Relaxed point defects in Sb2As2OS3Se2 (P-1)

Each is one defect in a periodic cell, named by the atoms that it adds and removes. Nearby atoms may have rearranged, and its site needn't be the most stable one. Unless it was free, the lattice is the bulk crystal's, which may come from another functional.

One S vacancy (As12O6S17Sb12Se12, charge +2), loosely relaxed in r2SCAN+rVV10:
59
Lattice="-0.0831 -9.538 -4.2824 -11.9375 -0.033 0.0015 -0.3152 0.0051 -12.7627" pbc="T T T"
As -6.514 -6.435 -15.461
Sb -3.014 -6.592 -15.347
O -7.494 -7.876 -15.018
S -2.001 -8.837 -14.866
Se -10.841 -6.842 -14.904
As -11.94 -8.695 -13.834
Sb -8.788 -7.822 -13.499
Se -7.675 -1.713 -12.937
S -8.058 -5.585 -12.789
S -4.637 -3.889 -12.804
S -11.115 -3.729 -12.687
Se -4.922 -7.716 -12.49
As -0.364 -1.849 -12.366
Sb -3.758 -1.702 -12.06
As -6.556 -6.401 -11.269
S -1.833 -8.327 -10.92
S -10.61 -0.816 -10.931
O -7.525 -7.831 -10.797
Se -1.819 -2.935 -10.774
Sb -3.465 -6.552 -10.576
Se -10.663 -6.612 -10.538
O -5.031 -1.566 -10.516
Sb -9.358 -2.928 -10.115
As -6.042 -2.965 -10.042
Sb -8.778 -7.832 -9.227
As -0.367 -7.785 -9.223
Se -7.589 -1.625 -8.659
Se -4.727 -7.851 -8.496
S -1.396 -5.879 -8.532
S -4.522 -3.818 -8.54
S -7.894 -5.624 -8.43
S -11.002 -3.61 -8.405
As -12.05 -1.733 -7.778
Sb -3.63 -1.631 -7.743
As -6.318 -6.434 -7.04
Sb -2.947 -6.605 -6.714
O -7.18 -7.928 -6.565
S -1.803 -8.757 -6.355
Se -10.486 -6.771 -6.403
Se -1.731 -2.841 -6.373
S -10.436 -0.889 -6.386
O -4.922 -1.573 -6.222
Sb -9.196 -2.979 -5.874
As -5.902 -3.006 -5.757
Sb -8.524 -7.909 -5.059
As -0.136 -7.965 -4.988
S -1.189 -6.013 -4.502
Se -7.434 -1.703 -4.369
S -7.653 -5.695 -4.314
S -4.352 -3.894 -4.305
S -10.847 -3.68 -4.139
Se -4.57 -7.799 -3.949
As -11.898 -1.766 -3.614
Sb -3.454 -1.724 -3.505
Se -1.548 -2.971 -2.187
S -10.315 -0.923 -2.164
O -4.786 -1.613 -2.012
Sb -9.114 -3.024 -1.677
As -5.804 -3.021 -1.545

One S vacancy (As12O6S17Sb12Se12), relaxed in r2SCAN+rVV10:
59
Lattice="-0.0831 -9.538 -4.2824 -11.9375 -0.033 0.0015 -0.3152 0.0051 -12.7627" pbc="T T T"
Sb -3.263 -6.604 -15.471
As -6.678 -6.503 -15.458
O -7.708 -7.883 -14.97
S -2.079 -8.687 -14.886
Se -11.015 -6.606 -14.64
Sb -8.995 -7.795 -13.412
As -0.664 -7.888 -13.296
Se -7.639 -1.733 -12.932
S -4.54 -3.873 -12.803
S -7.962 -5.65 -12.658
Se -4.801 -7.803 -12.646
S -11.131 -3.65 -12.642
As -12.079 -1.676 -12.11
Sb -3.656 -1.683 -12.032
Sb -2.655 -6.63 -11.656
As -6.358 -6.501 -11.219
O -7.355 -7.94 -10.79
Se -1.728 -2.861 -10.688
S -10.464 -0.872 -10.684
Se -10.696 -6.722 -10.594
S -1.992 -8.708 -10.495
O -4.976 -1.601 -10.525
Sb -9.278 -2.982 -10.166
As -5.964 -3.021 -10.039
Sb -8.711 -7.91 -9.307
As -0.354 -7.876 -9.119
Se -7.496 -1.7 -8.667
S -1.346 -5.917 -8.634
S -4.418 -3.871 -8.574
S -7.906 -5.71 -8.489
Se -4.846 -7.805 -8.421
S -10.927 -3.635 -8.41
As -11.955 -1.703 -7.884
Sb -3.536 -1.684 -7.783
As -6.367 -6.542 -7.001
Sb -3.043 -6.542 -6.948
O -7.355 -7.963 -6.499
Se -1.616 -2.871 -6.451
S -1.906 -8.684 -6.378
Se -10.608 -6.718 -6.391
S -10.357 -0.886 -6.434
O -4.856 -1.612 -6.27
Sb -9.187 -3.007 -5.92
As -5.853 -3.031 -5.802
Sb -8.698 -7.884 -5.016
As -0.28 -7.875 -4.964
S -1.305 -5.94 -4.456
Se -7.396 -1.732 -4.421
S -4.329 -3.88 -4.309
S -7.859 -5.682 -4.223
S -10.845 -3.658 -4.161
Se -4.806 -7.825 -4.082
As -11.866 -1.731 -3.622
Sb -3.454 -1.689 -3.519
Se -1.528 -2.893 -2.191
S -10.259 -0.914 -2.188
O -4.77 -1.615 -2.006
Sb -9.124 -3.044 -1.629
As -5.761 -3.037 -1.529

One S vacancy (As12O6S17Sb12Se12, charge +1, atomic moments summing to 0.5 μB), relaxed in r2SCAN+rVV10:
59
Lattice="-0.0831 -9.538 -4.2824 -11.9375 -0.033 0.0015 -0.3152 0.0051 -12.7627" pbc="T T T"
As -6.571 -6.506 -15.532
Sb -3.168 -6.564 -15.419
O -7.536 -7.955 -15.091
Se -10.802 -6.729 -14.977
S -2.003 -8.646 -14.823
Sb -8.884 -7.924 -13.603
As -0.416 -7.772 -13.473
Se -7.624 -1.761 -12.928
S -8.069 -5.69 -12.849
S -4.534 -3.891 -12.799
S -11.113 -3.716 -12.675
Se -4.946 -7.786 -12.491
As -12.085 -1.754 -12.146
Sb -3.648 -1.702 -12.042
As -6.598 -6.451 -11.299
O -7.553 -7.887 -10.806
S -1.968 -8.561 -10.658
Se -1.734 -2.89 -10.691
S -10.458 -0.92 -10.743
Se -10.738 -6.67 -10.558
Sb -3.481 -6.628 -10.575
O -4.972 -1.593 -10.536
Sb -9.297 -3.021 -10.172
As -5.974 -3.003 -10.065
Sb -8.824 -7.887 -9.262
As -0.387 -7.834 -9.14
Se -7.519 -1.706 -8.694
S -4.447 -3.851 -8.557
Se -4.763 -7.839 -8.485
S -1.401 -5.905 -8.524
S -7.951 -5.67 -8.452
S -10.957 -3.613 -8.397
As -11.95 -1.66 -7.896
Sb -3.57 -1.652 -7.79
As -6.381 -6.449 -7.041
Sb -2.981 -6.553 -6.694
O -7.234 -7.951 -6.568
Se -1.627 -2.802 -6.459
Se -10.552 -6.763 -6.376
S -10.354 -0.849 -6.439
S -1.864 -8.733 -6.344
O -4.864 -1.605 -6.258
Sb -9.183 -2.97 -5.921
As -5.87 -3.016 -5.799
Sb -8.588 -7.94 -5.067
As -0.211 -7.936 -4.945
S -1.248 -5.961 -4.503
Se -7.393 -1.715 -4.406
S -7.74 -5.71 -4.317
S -4.33 -3.915 -4.331
S -10.831 -3.654 -4.174
Se -4.65 -7.825 -4.086
As -11.861 -1.74 -3.618
Sb -3.431 -1.746 -3.529
Se -1.512 -2.932 -2.191
S -10.261 -0.926 -2.169
O -4.759 -1.645 -2.027
Sb -9.108 -3.056 -1.651
As -5.748 -3.062 -1.528

One S vacancy (As12O6S17Sb12Se12, charge -2), loosely relaxed in r2SCAN+rVV10:
59
Lattice="-0.0831 -9.538 -4.2824 -11.9375 -0.033 0.0015 -0.3152 0.0051 -12.7627" pbc="T T T"
As -6.564 -6.503 -15.463
Sb -3.259 -6.492 -15.266
S -1.911 -8.712 -14.989
O -7.602 -7.876 -14.975
Se -10.846 -6.644 -14.803
Sb -8.923 -7.775 -13.457
As -0.424 -8.031 -13.428
Se -7.644 -1.739 -12.909
S -4.548 -3.854 -12.813
S -7.993 -5.617 -12.657
Se -4.994 -7.817 -12.642
S -11.107 -3.672 -12.605
Sb -2.614 -6.613 -12.165
As -12.09 -1.661 -12.043
Sb -3.649 -1.664 -12.004
As -6.419 -6.554 -11.183
S -2.035 -8.652 -10.756
O -7.489 -7.927 -10.695
Se -1.744 -2.895 -10.668
Se -10.766 -6.712 -10.626
S -10.449 -0.966 -10.619
O -4.984 -1.62 -10.514
Sb -9.287 -3.129 -10.178
As -5.961 -3.058 -10.028
As -0.491 -7.879 -9.261
Sb -8.84 -7.835 -9.203
Se -7.523 -1.75 -8.698
S -1.449 -5.953 -8.639
S -4.429 -3.864 -8.539
S -7.89 -5.677 -8.427
S -10.926 -3.697 -8.4
Se -4.854 -7.865 -8.344
As -11.949 -1.706 -7.95
Sb -3.535 -1.648 -7.804
As -6.365 -6.589 -6.94
Sb -3.041 -6.604 -6.869
O -7.41 -7.964 -6.452
Se -1.624 -2.837 -6.469
S -10.359 -0.866 -6.518
Se -10.623 -6.703 -6.374
S -1.863 -8.707 -6.277
O -4.846 -1.56 -6.278
Sb -9.194 -2.982 -5.943
As -5.864 -2.966 -5.81
Sb -8.729 -7.795 -4.936
As -0.26 -7.838 -4.849
Se -7.421 -1.676 -4.439
S -1.313 -5.926 -4.326
S -4.37 -3.856 -4.305
S -7.773 -5.624 -4.233
S -10.844 -3.619 -4.179
Se -4.742 -7.873 -4.021
As -11.849 -1.694 -3.581
Sb -3.454 -1.687 -3.526
Se -1.529 -2.886 -2.183
S -10.264 -0.927 -2.119
O -4.779 -1.596 -2.018
Sb -9.124 -3.085 -1.587
As -5.766 -3.021 -1.527

One S vacancy (As12O6S17Sb12Se12, charge -1, atomic moments summing to 0.5 μB), relaxed in r2SCAN+rVV10:
59
Lattice="-0.0831 -9.538 -4.2824 -11.9375 -0.033 0.0015 -0.3152 0.0051 -12.7627" pbc="T T T"
As -6.604 -6.488 -15.46
Sb -3.218 -6.581 -15.363
O -7.618 -7.88 -14.978
S -1.965 -8.691 -14.905
Se -10.88 -6.64 -14.76
Sb -8.94 -7.791 -13.453
As -0.498 -7.93 -13.35
Se -7.652 -1.737 -12.921
S -4.557 -3.859 -12.807
Se -4.934 -7.827 -12.655
S -7.978 -5.636 -12.66
S -11.135 -3.675 -12.625
As -12.083 -1.687 -12.075
Sb -3.658 -1.674 -12.018
Sb -2.72 -6.599 -11.903
As -6.398 -6.54 -11.2
O -7.438 -7.942 -10.742
Se -1.746 -2.878 -10.673
S -10.454 -0.931 -10.657
S -2.015 -8.659 -10.644
Se -10.733 -6.706 -10.616
O -4.986 -1.606 -10.519
Sb -9.289 -3.064 -10.163
As -5.965 -3.038 -10.035
Sb -8.792 -7.869 -9.257
As -0.428 -7.87 -9.201
Se -7.516 -1.729 -8.683
S -1.394 -5.931 -8.63
S -4.428 -3.865 -8.558
S -7.898 -5.694 -8.462
Se -4.853 -7.848 -8.388
S -10.934 -3.664 -8.395
As -11.955 -1.698 -7.907
Sb -3.539 -1.666 -7.789
As -6.36 -6.567 -6.981
Sb -3.047 -6.578 -6.918
O -7.378 -7.961 -6.474
Se -1.625 -2.854 -6.454
S -10.36 -0.87 -6.468
Se -10.607 -6.708 -6.378
S -1.885 -8.697 -6.336
O -4.853 -1.588 -6.268
Sb -9.198 -2.989 -5.924
As -5.861 -3 -5.801
Sb -8.702 -7.834 -4.97
As -0.267 -7.854 -4.92
S -1.299 -5.93 -4.401
Se -7.41 -1.709 -4.421
S -4.348 -3.87 -4.304
S -7.798 -5.647 -4.227
S -10.847 -3.644 -4.164
Se -4.748 -7.822 -4.051
As -11.861 -1.719 -3.597
Sb -3.456 -1.688 -3.52
Se -1.535 -2.893 -2.184
S -10.264 -0.924 -2.149
O -4.78 -1.605 -2.011
Sb -9.134 -3.068 -1.607
As -5.772 -3.026 -1.529

One S vacancy (As12O6S17Sb12Se12, charge +2), relaxed in HSE06:
59
Lattice="-0.0831 -9.538 -4.2824 -11.9375 -0.033 0.0015 -0.3152 0.0051 -12.7627" pbc="T T T"
As -6.482 -6.444 -15.501
Sb -2.966 -6.602 -15.379
O -7.452 -7.877 -15.036
S -1.959 -8.821 -14.902
Se -10.798 -6.86 -14.925
As -11.903 -8.699 -13.873
Sb -8.76 -7.835 -13.554
Se -7.692 -1.734 -12.932
S -8.047 -5.626 -12.817
S -4.65 -3.863 -12.787
S -11.124 -3.704 -12.666
Se -4.921 -7.705 -12.456
As -0.368 -1.832 -12.333
Sb -3.772 -1.708 -12.033
As -6.575 -6.405 -11.272
S -1.839 -8.291 -10.928
S -10.644 -0.833 -10.906
O -7.54 -7.829 -10.798
Se -1.834 -2.928 -10.782
Se -10.676 -6.623 -10.55
Sb -3.483 -6.554 -10.583
O -5.051 -1.577 -10.515
Sb -9.391 -2.902 -10.073
As -6.059 -2.962 -10.021
Sb -8.796 -7.829 -9.254
As -0.374 -7.777 -9.242
Se -7.615 -1.653 -8.658
Se -4.689 -7.812 -8.492
S -1.381 -5.889 -8.529
S -7.9 -5.655 -8.457
S -4.543 -3.79 -8.526
S -11.02 -3.603 -8.397
As -12.042 -1.728 -7.761
Sb -3.643 -1.643 -7.714
As -6.32 -6.438 -7.074
Sb -2.921 -6.609 -6.748
O -7.182 -7.921 -6.598
S -1.778 -8.734 -6.382
Se -10.471 -6.779 -6.392
Se -1.733 -2.825 -6.383
S -10.446 -0.906 -6.365
O -4.931 -1.585 -6.21
Sb -9.227 -2.975 -5.835
As -5.911 -3.005 -5.731
Sb -8.504 -7.907 -5.093
As -0.125 -7.965 -5.005
S -1.156 -6.026 -4.496
Se -7.461 -1.731 -4.367
S -7.623 -5.727 -4.341
S -4.362 -3.861 -4.284
S -10.864 -3.667 -4.129
Se -4.523 -7.778 -3.955
As -11.902 -1.762 -3.598
Sb -3.466 -1.729 -3.469
Se -1.551 -2.952 -2.186
S -10.333 -0.947 -2.142
O -4.797 -1.623 -1.997
Sb -9.138 -3.016 -1.63
As -5.815 -3.022 -1.525

One S vacancy (As12O6S17Sb12Se12, charge +1, atomic moments summing to 0.5 μB), relaxed in HSE06:
59
Lattice="-0.0831 -9.538 -4.2824 -11.9375 -0.033 0.0015 -0.3152 0.0051 -12.7627" pbc="T T T"
As -6.57 -6.509 -15.558
Sb -3.159 -6.556 -15.474
O -7.53 -7.949 -15.104
Se -10.77 -6.763 -14.993
S -1.985 -8.601 -14.842
Sb -8.866 -7.918 -13.632
As -0.403 -7.74 -13.497
S -8.062 -5.721 -12.859
Se -7.642 -1.801 -12.93
S -4.538 -3.864 -12.793
S -11.113 -3.697 -12.678
Se -4.933 -7.772 -12.427
As -12.087 -1.755 -12.141
Sb -3.651 -1.715 -12.018
As -6.613 -6.457 -11.299
O -7.565 -7.887 -10.805
S -1.985 -8.495 -10.651
Se -1.733 -2.857 -10.687
S -10.473 -0.947 -10.735
Se -10.742 -6.688 -10.543
Sb -3.513 -6.618 -10.549
O -4.969 -1.605 -10.53
Sb -9.314 -3.013 -10.148
As -5.972 -3.003 -10.049
Sb -8.828 -7.883 -9.28
As -0.393 -7.825 -9.138
Se -7.537 -1.725 -8.71
Se -4.749 -7.832 -8.468
S -1.382 -5.907 -8.516
S -7.954 -5.697 -8.478
S -4.455 -3.831 -8.547
S -10.957 -3.596 -8.398
As -11.945 -1.664 -7.882
Sb -3.573 -1.668 -7.761
As -6.381 -6.453 -7.078
Sb -2.961 -6.565 -6.746
O -7.235 -7.941 -6.595
Se -1.624 -2.79 -6.465
S -1.85 -8.706 -6.355
Se -10.544 -6.789 -6.374
S -10.367 -0.879 -6.42
O -4.862 -1.611 -6.248
Sb -9.2 -2.965 -5.889
As -5.866 -3.014 -5.782
Sb -8.573 -7.936 -5.103
As -0.207 -7.937 -4.953
S -1.235 -5.978 -4.513
Se -7.411 -1.744 -4.414
S -7.728 -5.745 -4.348
S -4.334 -3.885 -4.323
S -10.84 -3.641 -4.173
Se -4.642 -7.809 -4.08
As -11.862 -1.74 -3.605
Sb -3.435 -1.752 -3.5
Se -1.51 -2.915 -2.198
S -10.275 -0.959 -2.152
O -4.76 -1.651 -2.019
Sb -9.121 -3.056 -1.621
As -5.746 -3.06 -1.517

One S vacancy (As12O6S17Sb12Se12), relaxed in HSE06:
59
Lattice="-0.0831 -9.538 -4.2824 -11.9375 -0.033 0.0015 -0.3152 0.0051 -12.7627" pbc="T T T"
Sb -3.254 -6.604 -15.49
As -6.692 -6.505 -15.479
O -7.719 -7.878 -14.979
S -2.081 -8.665 -14.907
Se -11.019 -6.594 -14.591
Sb -8.992 -7.796 -13.436
As -0.666 -7.914 -13.312
Se -7.653 -1.765 -12.932
S -4.551 -3.844 -12.787
Se -4.773 -7.769 -12.662
S -7.954 -5.686 -12.679
S -11.126 -3.639 -12.639
As -12.079 -1.686 -12.103
Sb -3.665 -1.688 -12.007
Sb -2.606 -6.643 -11.723
As -6.354 -6.5 -11.245
O -7.342 -7.933 -10.808
Se -1.735 -2.828 -10.687
S -10.478 -0.904 -10.672
Se -10.685 -6.75 -10.597
S -1.972 -8.677 -10.515
O -4.98 -1.599 -10.518
Sb -9.304 -2.984 -10.128
As -5.965 -3.008 -10.021
Sb -8.695 -7.9 -9.343
As -0.351 -7.866 -9.134
Se -7.521 -1.735 -8.667
S -1.352 -5.93 -8.645
S -4.43 -3.831 -8.553
S -7.896 -5.74 -8.508
Se -4.834 -7.776 -8.422
S -10.938 -3.628 -8.4
As -11.951 -1.704 -7.866
Sb -3.544 -1.686 -7.754
Sb -3.029 -6.553 -6.975
As -6.367 -6.55 -7.021
O -7.356 -7.96 -6.515
Se -1.62 -2.85 -6.457
S -1.89 -8.653 -6.389
Se -10.608 -6.74 -6.383
S -10.365 -0.916 -6.413
O -4.856 -1.618 -6.258
Sb -9.201 -3.004 -5.883
As -5.852 -3.027 -5.78
Sb -8.691 -7.88 -5.048
As -0.28 -7.872 -4.972
S -1.301 -5.957 -4.443
Se -7.411 -1.759 -4.423
S -7.85 -5.712 -4.253
S -4.334 -3.849 -4.289
S -10.848 -3.644 -4.156
Se -4.806 -7.79 -4.077
As -11.863 -1.731 -3.61
Sb -3.456 -1.696 -3.492
Se -1.528 -2.866 -2.192
S -10.272 -0.951 -2.164
O -4.77 -1.622 -1.999
Sb -9.135 -3.043 -1.594
As -5.759 -3.033 -1.514

One S vacancy (As12O6S17Sb12Se12, charge -1, atomic moments summing to 0.5 μB), relaxed in HSE06:
59
Lattice="-0.0831 -9.538 -4.2824 -11.9375 -0.033 0.0015 -0.3152 0.0051 -12.7627" pbc="T T T"
As -6.597 -6.49 -15.471
Sb -3.189 -6.616 -15.367
O -7.604 -7.879 -14.993
S -1.947 -8.678 -14.909
Se -10.851 -6.649 -14.774
Sb -8.926 -7.795 -13.49
As -0.486 -7.881 -13.368
Se -7.671 -1.776 -12.92
S -4.557 -3.83 -12.796
Se -4.942 -7.799 -12.655
S -7.992 -5.669 -12.676
S -11.134 -3.662 -12.635
As -12.078 -1.695 -12.079
Sb -2.719 -6.617 -11.951
Sb -3.661 -1.681 -11.994
As -6.427 -6.54 -11.22
S -1.99 -8.624 -10.692
O -7.455 -7.938 -10.744
Se -1.741 -2.847 -10.68
Se -10.726 -6.729 -10.622
S -10.469 -0.964 -10.644
O -4.984 -1.61 -10.514
Sb -9.311 -3.062 -10.121
As -5.958 -3.034 -10.018
Sb -8.799 -7.866 -9.277
As -0.437 -7.86 -9.235
S -1.409 -5.94 -8.65
Se -7.533 -1.768 -8.681
S -7.905 -5.725 -8.467
S -4.43 -3.82 -8.531
Se -4.844 -7.816 -8.38
S -10.947 -3.652 -8.383
As -11.95 -1.696 -7.899
Sb -3.549 -1.658 -7.753
As -6.37 -6.569 -6.995
Sb -3.034 -6.581 -6.948
O -7.377 -7.959 -6.48
Se -1.623 -2.826 -6.465
Se -10.603 -6.743 -6.368
S -10.365 -0.904 -6.447
S -1.874 -8.663 -6.345
O -4.86 -1.593 -6.252
Sb -9.213 -2.991 -5.885
As -5.859 -2.999 -5.776
Sb -8.694 -7.835 -4.99
As -0.265 -7.861 -4.923
S -1.287 -5.958 -4.377
Se -7.429 -1.733 -4.426
S -4.348 -3.833 -4.287
S -7.774 -5.684 -4.248
S -10.855 -3.63 -4.156
Se -4.72 -7.784 -4.041
As -11.86 -1.712 -3.591
Sb -3.464 -1.685 -3.491
Se -1.537 -2.863 -2.194
S -10.275 -0.963 -2.134
O -4.783 -1.604 -2.002
Sb -9.145 -3.074 -1.584
As -5.769 -3.02 -1.513

One S vacancy (As12O6S17Sb12Se12, charge -2), loosely relaxed in HSE06:
59
Lattice="-0.0831 -9.538 -4.2824 -11.9375 -0.033 0.0015 -0.3152 0.0051 -12.7627" pbc="T T T"
As -6.51 -6.608 -15.604
O -7.655 -7.943 -15.213
Se -10.75 -6.717 -14.869
S -2.007 -8.791 -14.751
Sb -3.311 -6.698 -14.783
Sb -8.783 -7.863 -13.592
As -12.207 -8.054 -13.463
Se -5.24 -8.065 -12.982
Se -7.706 -1.838 -12.93
S -7.957 -5.704 -12.785
S -4.556 -3.825 -12.828
S -11.168 -3.731 -12.681
Sb -1.664 -6.182 -12.259
As -12.114 -1.763 -12.127
Sb -3.711 -1.635 -12.017
As -6.315 -6.65 -11.432
S -2.051 -8.214 -10.886
O -7.415 -7.938 -10.804
Se -1.802 -2.832 -10.692
S -10.483 -1.033 -10.716
Se -10.715 -6.682 -10.561
O -5.043 -1.616 -10.546
Sb -9.368 -3.129 -10.088
As -5.971 -3.059 -10.016
Sb -8.698 -7.821 -9.292
As -0.51 -7.79 -9.262
Se -7.59 -1.798 -8.709
S -1.429 -5.907 -8.503
S -7.812 -5.698 -8.485
S -4.429 -3.747 -8.51
Se -4.781 -7.785 -8.274
S -11.016 -3.641 -8.332
As -11.967 -1.657 -7.853
Sb -3.64 -1.531 -7.75
As -6.358 -6.599 -6.91
Sb -3.012 -6.599 -6.739
O -7.455 -7.955 -6.53
Se -1.695 -2.682 -6.423
S -10.37 -0.91 -6.401
S -1.848 -8.675 -6.209
Se -10.676 -6.718 -6.24
O -4.935 -1.532 -6.235
Sb -9.248 -3.032 -5.856
As -5.88 -2.983 -5.764
Sb -8.711 -7.833 -4.972
As -0.306 -7.809 -4.724
Se -7.469 -1.767 -4.387
S -7.769 -5.677 -4.294
S -4.337 -3.783 -4.306
Se -4.755 -7.895 -4.195
S -10.938 -3.64 -4.168
S -1.38 -6.005 -4.068
As -11.881 -1.696 -3.57
Sb -3.499 -1.627 -3.472
Se -1.583 -2.826 -2.175
S -10.272 -0.994 -2.121
O -4.842 -1.602 -2.01
Sb -9.156 -3.122 -1.614
As -5.787 -3.055 -1.53
